Relaxed structures: amorphous Si64N36 at 2.281 g/cm³

A learned potential made each cell by melting and quenching, and DFT then relaxed it at 0 K.

A cell of the glass, at a fixed density (36 N and 64 Si atoms), relaxed in r2SCAN+rVV10:
100
Lattice="11.8775 0 0 0 11.8775 0 0 0 11.8775" pbc="T T T"
Si 7.94 4.784 0.106
Si 3.269 5.444 0.218
Si 7.02 7.525 0.206
N 8.341 8.672 0.234
Si 10.716 2.684 0.326
Si 5.516 3.286 0.445
Si 5.229 0.375 0.486
Si 11.006 0.228 0.559
Si 2.216 8.045 0.672
N 3.18 9.49 0.739
N 5.704 8.409 0.858
N 4.134 4.175 0.953
Si 0.637 4.231 1.079
N 7.569 6.16 1.091
N 3.13 6.73 1.416
Si 11.325 6.979 1.377
N 3.787 0.326 1.592
N 0.71 8.184 1.567
Si 7.086 0.415 1.926
Si 8.851 8.977 1.879
Si 9.246 11.336 1.899
N 1.746 3.299 2.008
Si 9.107 3.621 2.013
Si 3.305 10.574 2.095
N 11.795 5.477 2.158
N 9.798 7.435 2.162
Si 6.909 2.713 2.361
Si 3.4 3.716 2.432
Si 8.648 6.043 2.449
Si 5.736 8.732 2.55
Si 0.492 11.749 2.58
N 7.433 9.039 2.944
N 1.727 10.452 2.89
Si 3.663 1.463 2.969
N 4.776 10.14 2.976
Si 3.555 6.692 3.112
Si 1.398 1.977 3.153
Si 1.088 8.785 3.206
N 5.208 7.317 3.417
N 3.613 5.011 3.63
Si 5.745 11.492 3.65
Si 10.331 0.043 3.87
N 2.272 7.622 3.943
Si 11.597 5.342 3.953
N 7.837 5.993 3.998
N 4.852 1.042 4.163
Si 10 2.346 4.268
Si 5.764 2.552 4.556
Si 6.35 6.807 4.646
Si 7.679 9.548 4.619
Si 0.258 3.164 4.775
Si 9.245 5.49 5.031
N 6.657 10.941 4.996
Si 4.339 4.507 5.162
Si 11.379 8.533 5.192
Si 1.242 6.959 5.292
N 7.053 8.175 5.45
Si 9.828 10.287 5.481
N 5.337 5.895 5.817
Si 9.007 3.398 6.143
Si 9.823 7.118 6.58
Si 6.765 11.733 6.576
Si 6.944 2.336 6.742
Si 0.846 2.477 6.946
Si 2.929 3.855 7.005
Si 7.665 8.225 7.065
Si 5.17 6.41 7.517
Si 8.505 10.461 7.452
Si 2.139 6.022 7.585
Si 10.747 3.65 7.852
N 6.222 7.748 7.93
Si 5.108 3.466 8.129
N 3.539 6.906 8.165
Si 11.027 5.945 8.29
Si 5.062 11.708 8.302
N 5.696 5.091 8.547
N 0.842 6.129 8.857
Si 7.982 1.868 9.249
Si 6.123 8.368 9.539
Si 8.713 11.457 9.603
Si 5.615 1.778 9.66
Si 3.475 7.283 9.89
Si 6.461 10.692 9.919
Si 9.669 3.376 10.083
Si 5.763 5.505 10.237
N 4.502 8.594 10.17
Si 9.948 6.468 10.312
Si 10.876 10.753 10.38
N 6.686 6.987 10.495
Si 0.912 6.284 10.647
N 9.06 4.992 10.68
N 4.123 5.86 10.678
Si 9.424 8.84 10.794
N 2.047 7.573 10.861
N 6.443 4.3 11.268
N 5.208 1.821 11.395
N 5.365 10.869 11.351
N 11.274 6.674 11.475
N 1.577 5.031 11.69
Si 4.654 9.349 11.71

A cell of the glass, at a fixed density (36 N and 64 Si atoms), relaxed in r2SCAN+rVV10:
100
Lattice="11.8775 0 0 0 11.8775 0 0 0 11.8775" pbc="T T T"
Si 9.576 3.518 0.02
Si 1.993 9.711 0.05
Si 4.278 10.142 0.046
N 1.825 1.953 0.18
Si 4.867 6.444 0.324
Si 5.429 4.158 0.363
N 11.233 6.783 0.534
N 11.288 3.72 0.584
N 1.7 5.159 0.553
N 11.115 9.755 0.633
N 11.226 0.836 0.685
Si 2.727 0.585 0.882
N 1.573 11.177 0.87
Si 0.302 2.27 1.09
Si 0.058 5.279 1.15
N 1.566 8.46 1.213
N 8.596 3.611 1.361
Si 11.717 8.278 1.383
Si 11.803 11.217 1.366
Si 3.046 5.674 1.557
Si 4.977 8.645 1.742
Si 7.106 3.66 1.988
Si 2.766 7.872 2.373
N 0.54 2.304 2.848
N 0.17 5.379 2.904
N 11.319 8.294 3.095
N 11.727 11.24 3.139
Si 3.209 0.575 3.203
Si 3.195 4.395 3.476
Si 0.859 3.887 3.662
Si 6.231 9.372 3.713
Si 0.867 0.738 3.784
Si 4.339 2.477 3.917
Si 11.615 6.779 3.943
Si 11.036 9.865 4.063
Si 6.48 3.524 4.288
Si 4.706 11.163 4.579
Si 8.596 9.42 4.717
N 10.265 6.123 4.797
Si 5.9 7.252 4.816
Si 2.452 7.685 4.77
Si 3.938 5.952 5.052
N 0.03 3.728 5.229
N 0.787 7.315 5.247
Si 10.359 4.502 5.374
N 0.608 0.903 5.513
Si 4.087 9.163 5.548
N 11.764 9.926 5.724
Si 9.267 7.24 5.755
Si 8.386 3.669 6.1
Si 3.941 2.702 6.191
Si 0.703 2.474 6.343
Si 5.334 4.66 6.456
Si 0.112 8.306 6.52
Si 7.538 5.841 6.631
Si 0.145 11.446 6.623
Si 4.732 0.554 6.677
N 2.286 3.038 6.861
Si 5.825 8.382 6.88
Si 7.635 9.983 6.925
N 10.42 7.732 7.055
N 10.685 0.256 7.573
N 1.399 11.085 7.769
N 1.231 8.228 7.884
Si 6.601 11.821 8.11
Si 11.229 1.862 8.205
Si 9.455 3.491 8.249
Si 2.517 4.183 8.199
N 8.935 9.834 8.154
Si 2.995 11.703 8.209
Si 9.562 8.251 8.523
Si 1.774 6.681 8.62
Si 4.807 4.466 8.73
Si 9.52 11.376 8.654
N 8.108 0.557 8.803
Si 1.699 9.662 8.797
Si 7.862 6.609 8.884
N 3.361 10.09 8.876
Si 5.749 7.775 9.107
N 2.972 1.027 9.531
N 5.556 11.494 9.497
Si 8.175 2.105 9.636
Si 4.859 9.888 9.738
N 0.059 1.59 9.826
N 1.858 3.693 9.778
Si 3.962 6.383 9.911
Si 9.407 5.141 10.048
N 0.775 6.3 10.009
N 10.531 8.326 9.996
Si 5.852 2.88 10.242
N 10.313 11.21 10.224
Si 4.571 0.83 10.345
Si 1.697 2.012 10.286
N 1.027 9.673 10.417
Si 11.078 6.758 10.616
Si 1.875 5.14 10.736
Si 11.165 9.774 10.739
Si 10.703 0.904 10.914
N 9.354 2.006 10.954
N 4.133 0.069 11.865

A cell of the glass, at a fixed density (36 N and 64 Si atoms), relaxed in r2SCAN+rVV10:
100
Lattice="11.8775 0 0 0 11.8775 0 0 0 11.8775" pbc="T T T"
Si 8.453 7.172 0.01
Si 7.564 1.692 0.098
Si 5.63 5.56 0.411
Si 2.511 5.913 0.402
Si 9.877 1.229 0.479
Si 9.299 10.838 0.505
Si 3.449 9.852 0.941
N 1.568 4.882 1.437
Si 11.647 4.869 1.373
Si 5.746 10.316 1.428
Si 10.987 7.167 1.523
N 9.232 7.268 1.613
Si 3.054 7.691 1.783
Si 2.433 11.752 2.128
Si 6.67 2.249 2.224
N 5.741 5.646 2.184
Si 5.027 0.484 2.719
N 11.74 8.207 2.734
Si 9.067 10.486 2.777
Si 10.313 1.246 2.924
Si 1.922 4.78 3.145
Si 4.457 6.407 3.133
Si 6.646 4.522 3.163
Si 8.41 7.145 3.183
Si 7.053 9.254 3.211
Si 11.368 3.422 3.299
Si 1.428 7.73 3.425
N 8.14 5.4 3.52
N 3.551 4.95 3.582
N 1.2 3.285 3.734
Si 10.614 9.059 3.748
Si 8.197 1.652 3.967
N 1.108 6.099 4.007
Si 0.28 11.71 4.017
N 9.572 7.754 4.419
N 10.722 4.472 4.579
N 4.773 7.219 4.648
N 2.233 8.875 4.602
N 11.626 10.112 4.74
Si 6.3 0.421 4.844
N 5.873 4.245 4.758
Si 9.028 4.604 4.838
N 8.265 3.056 5.105
Si 4.182 4.341 5.054
Si 3.948 8.711 5.104
Si 0.136 5.445 5.293
Si 6.112 9.949 5.332
Si 1.68 2.856 5.383
N 3.42 2.86 5.505
Si 1.168 9.786 5.717
Si 6.745 3.242 5.916
N 5.917 1.698 6.014
Si 9.698 7.138 6.022
N 1.17 4.346 6.2
N 8.809 5.658 6.172
Si 1.526 0.499 6.317
N 11.399 6.76 6.283
Si 4.84 6.792 6.409
N 3.911 5.325 6.489
Si 4.306 1.872 6.641
N 3.245 0.508 6.821
N 3.932 8.229 6.801
N 6.445 6.898 7.156
N 1.203 8.917 7.236
Si 2.383 4.883 7.319
N 9.024 8.118 7.325
Si 7.212 8.519 7.36
N 6.876 4.088 7.467
Si 7.667 5.633 7.467
Si 0.451 7.36 7.62
Si 2.908 9.118 7.87
N 4.61 2.671 8.147
N 1.769 6.329 8.061
Si 3.799 11.347 8.185
Si 0.426 0.579 8.836
Si 5.784 3.761 8.809
N 8.592 5.973 8.947
Si 9.527 7.451 8.868
Si 3.114 3.175 8.979
N 11.272 7.307 9.036
Si 2.648 6.743 9.501
N 2.972 8.447 9.47
Si 2.537 0.897 9.823
Si 4.129 5.053 9.94
Si 7.26 9.071 9.948
N 9.041 8.447 10.285
Si 0.409 10.703 10.43
Si 8.713 5.17 10.541
Si 2.551 9.781 10.536
Si 11.805 6.573 10.584
Si 11.541 2.016 10.804
N 1.629 6.408 10.858
Si 6.89 3.748 10.971
Si 10.92 4.395 11.035
Si 10.486 9.24 11.143
Si 7.119 11.095 11.495
N 4.02 5.248 11.702
N 11.208 7.75 11.761
Si 6.253 7.861 11.778
Si 1.355 0.619 11.851

A cell of the glass, at a fixed density (36 N and 64 Si atoms), relaxed in r2SCAN+rVV10:
100
Lattice="11.8775 0 0 0 11.8775 0 0 0 11.8775" pbc="T T T"
N 4.94 2.892 0.045
N 3.172 0.723 0.119
Si 1.72 1.689 0.22
N 5.872 0.137 0.274
Si 3.548 3.916 0.474
Si 2.964 10.907 0.487
Si 4.661 1.337 0.754
Si 9.321 4.177 0.818
Si 5.229 10.483 1.009
Si 7.334 5.205 1.368
Si 10.493 7.684 1.427
N 11.774 11.178 1.438
Si 5.818 8.301 1.62
Si 10.382 10.138 1.739
N 1.482 1.609 1.979
N 3.075 3.915 2.155
Si 3.655 7.404 2.155
N 2.427 10.853 2.203
N 4.399 1.614 2.478
Si 1.039 11.863 2.486
N 5.104 10.744 2.768
Si 2.802 2.328 2.869
Si 10.033 5.792 2.86
Si 3.977 5.139 3.018
Si 8.396 9.967 2.972
Si 6.227 4.218 3.162
N 10.032 10.47 3.48
Si 3.529 10.55 3.522
Si 5.742 1.808 3.619
Si 7.802 5.955 3.605
Si 6.548 11.346 3.575
Si 7.015 8.165 3.708
Si 2.874 8.412 4.198
N 0.594 11.824 4.156
N 2.462 2.156 4.595
Si 11.265 10.636 4.668
Si 11.315 6.559 4.978
Si 0.616 8.639 5.04
N 3.313 11.494 5.01
Si 1.824 0.612 5.174
N 5.146 1.702 5.293
Si 3.405 4.921 5.27
N 6.195 10.911 5.255
Si 3.756 2.671 5.732
Si 4.87 0.02 5.777
Si 6.75 9.331 5.83
Si 3.597 7.046 6.063
N 8.478 9 6.105
Si 1.42 5.694 6.266
N 10.655 11.048 6.303
Si 9.433 7.518 6.523
N 1.029 0.821 6.743
Si 9.554 9.943 7.05
N 3.407 2.214 7.391
N 10.493 8.542 7.513
Si 0.369 8.767 7.486
N 6.176 9.264 7.524
N 4.811 11.695 7.464
Si 11.735 11.653 7.517
Si 7.338 6.372 7.917
Si 1.887 1.627 7.992
Si 4.834 6.622 8.104
N 0.766 10.321 8.279
N 8.642 10.614 8.345
Si 1.434 6.877 8.352
Si 5.019 10.268 8.355
Si 4.198 1.041 8.461
N 10.785 0.536 8.807
Si 7.318 9.584 8.86
N 2.653 0.448 9.019
N 0.915 2.648 8.977
N 3.505 9.668 8.963
Si 4.05 4.653 9.29
Si 8.036 4.808 9.411
Si 2.14 10.71 9.364
Si 3.37 7.989 9.478
N 5.413 1.447 9.619
Si 9.345 11.642 9.56
N 6.167 10.603 9.679
Si 11.496 1.792 9.804
Si 1.808 3.856 9.932
Si 0.315 5.637 10.041
Si 7.852 7.521 10.044
N 10.144 2.812 10.13
N 7.281 3.475 10.216
N 8.11 0.813 10.315
Si 5.537 3.064 10.28
Si 10.149 4.57 10.418
Si 6.411 0.242 10.463
Si 8.603 2.408 10.878
Si 10.038 7.919 10.995
N 1.747 10.499 11.103
N 0.365 1.051 11.203
Si 10.053 10.196 11.215
Si 4.148 5.858 11.33
N 2.147 3.245 11.526
Si 0.19 11.201 11.585
Si 6.32 6.752 11.816
Si 0.375 7.04 11.846
Si 2.672 7.63 11.777

A cell of the glass, at a fixed density (36 N and 64 Si atoms), relaxed in r2SCAN+rVV10:
100
Lattice="11.8775 0 0 0 11.8775 0 0 0 11.8775" pbc="T T T"
Si 11.474 5.343 0.048
N 9.856 5.934 0.082
N 4.472 4.338 0.181
N 7.116 5.439 0.274
Si 8.389 9.141 0.586
Si 7.704 0.502 0.656
Si 3.125 3.371 0.848
Si 5.466 7.923 0.941
N 4.069 9.026 0.886
Si 10.243 0.3 0.96
N 11.638 3.895 0.994
Si 8.611 5.31 1.116
Si 5.699 4.981 1.201
N 0.774 6.163 1.155
N 8.855 3.623 1.517
Si 0.867 7.881 1.498
N 7.058 8.453 1.607
Si 1.224 4.572 1.767
N 5.124 6.481 1.926
Si 7.513 2.563 1.988
Si 1.925 11.632 1.951
Si 10.45 3.256 2.057
Si 2.807 9.313 2.083
N 10.682 1.542 2.201
Si 9.936 10.206 2.252
N 6.279 3.802 2.367
N 8.685 6.265 2.619
Si 2.999 1.98 2.838
Si 6.813 11.719 2.775
Si 7.606 7.618 3.071
Si 11.661 8.971 3.293
N 7.556 1.419 3.403
Si 10.694 0.588 3.632
N 10.455 4.066 3.619
Si 5.625 6.554 3.637
Si 0.704 11.111 3.854
Si 1.638 3.775 3.951
Si 6.346 4.394 4.048
Si 9.29 5.353 3.967
Si 8.301 10.412 4.011
N 8.345 8.669 4.329
Si 5.007 11.064 4.322
Si 3.326 9.317 4.423
N 7.94 4.593 4.704
Si 4.163 1.325 4.873
N 10.025 1.565 4.908
Si 8.29 1.283 5.028
Si 10.785 3.137 5.074
N 9.86 6.392 5.242
Si 4.106 7.206 5.249
N 0.601 3.272 5.318
Si 2.584 5.392 5.474
N 8.059 11.456 5.457
Si 9.337 7.997 5.644
Si 11.728 8.582 5.643
Si 5.842 2.839 5.746
Si 1.619 10.244 5.876
N 7.549 2.395 6.134
Si 6.482 10.845 6.135
Si 8.305 3.985 6.306
N 10.038 3.945 6.391
Si 10.718 5.556 6.549
Si 0.88 6.603 6.54
Si 1.582 3.588 6.846
Si 2.838 1.627 6.851
N 8.371 7.881 7.103
N 5.401 3.544 7.322
Si 5.117 7.213 7.366
Si 6.92 8.842 7.358
N 7.755 5.078 7.568
Si 2.756 11.389 7.842
Si 6.046 5.05 7.933
N 10.301 6.192 8.114
Si 5.267 11.761 8.053
Si 4.581 2.275 8.222
Si 8.619 6.505 8.196
N 1.139 6.914 8.294
N 4.064 7.724 8.708
Si 11.568 6.566 9.227
Si 2.557 7.089 9.337
Si 6.555 10.168 9.289
Si 1.492 4.275 9.566
N 5.833 5.149 9.664
N 4.111 2.882 9.769
N 2.897 5.38 9.783
N 8.211 6.823 9.862
Si 4.989 8.612 9.942
Si 4.355 4.523 10.32
N 0.147 5.214 10.262
N 11.024 7.824 10.341
Si 2.251 11.697 10.278
N 2.011 8.339 10.535
Si 2.648 2.281 10.594
Si 6.768 6.233 10.659
Si 8.226 10.839 10.826
Si 9.448 7.401 11.072
N 5.703 7.519 11.14
Si 3.298 9.455 11.159
Si 0.417 8.725 11.256
Si 0.425 11.244 11.794
